Relaxed crystal structures

DyRhIn (P-62m), relaxed in PBE:
{"group": "P-62m", "cell": {"a": 7.547, "c": 3.905}, "sites": [["Dy", "3f", 0.4062, 0, 0], ["Rh", "1a", 0, 0, 0], ["Rh", "2d", "1/3", "2/3", 0.5], ["In", "3g", 0.7422, 0, 0.5]]}

DyRh2In (Fm-3m), relaxed in PBE:
{"group": "Fm-3m", "cell": {"a": 6.641}, "sites": [["Dy", "4a", 0, 0, 0], ["In", "4b", 0.5, 0.5, 0.5], ["Rh", "8c", 0.25, 0.25, 0.25]]}

Dy2PtAu3In2 (Pn-3m), relaxed in PBE:
{"group": "Pn-3m", "origin": 2, "cell": {"a": 6.95}, "sites": [["Pt", "2a", 0.25, 0.25, 0.25], ["Dy", "4b", 0, 0, 0], ["In", "4c", 0.5, 0.5, 0.5], ["Au", "6d", 0.25, 0.75, 0.75]]}

DyPtAuIn (R-3m), relaxed in PBE:
{"group": "R-3m", "cell": {"a": 4.871, "c": 24.063}, "sites": [["In", "3a", 0, 0, 0], ["In", "3b", 0, 0, 0.5], ["Dy", "6c", 0, 0, 0.2536], ["Pt", "6c", 0, 0, 0.3742], ["Au", "6c", 0, 0, 0.1263]]}

DyPdPtIn (R-3m), relaxed in PBE:
{"group": "R-3m", "cell": {"a": 4.808, "c": 23.598}, "sites": [["In", "3a", 0, 0, 0], ["In", "3b", 0, 0, 0.5], ["Dy", "6c", 0, 0, 0.2516], ["Pt", "6c", 0, 0, 0.3771], ["Pd", "6c", 0, 0, 0.127]]}

Dy2PdPt3In2 (P-4m2), relaxed in PBE:
{"group": "P-4m2", "cell": {"a": 4.813, "c": 6.797}, "sites": [["Pd", "1a", 0, 0, 0], ["Pt", "1b", 0.5, 0.5, 0], ["Pt", "1c", 0.5, 0.5, 0.5], ["Pt", "1d", 0, 0, 0.5], ["Dy", "2g", 0, 0.5, 0.253], ["In", "2g", 0, 0.5, 0.7519]]}

Dy2PdPt3In2 (R3m), relaxed in PBE:
{"group": "R3m", "cell": {"a": 4.808, "c": 23.604}, "sites": [["In", "3a", 0, 0, 0], ["In", "3a", 0, 0, 0.5009], ["Dy", "3a", 0, 0, 0.2512], ["Dy", "3a", 0, 0, 0.7496], ["Pd", "3a", 0, 0, 0.1257], ["Pt", "3a", 0, 0, 0.3774], ["Pt", "3a", 0, 0, 0.6255], ["Pt", "3a", 0, 0, 0.873]]}
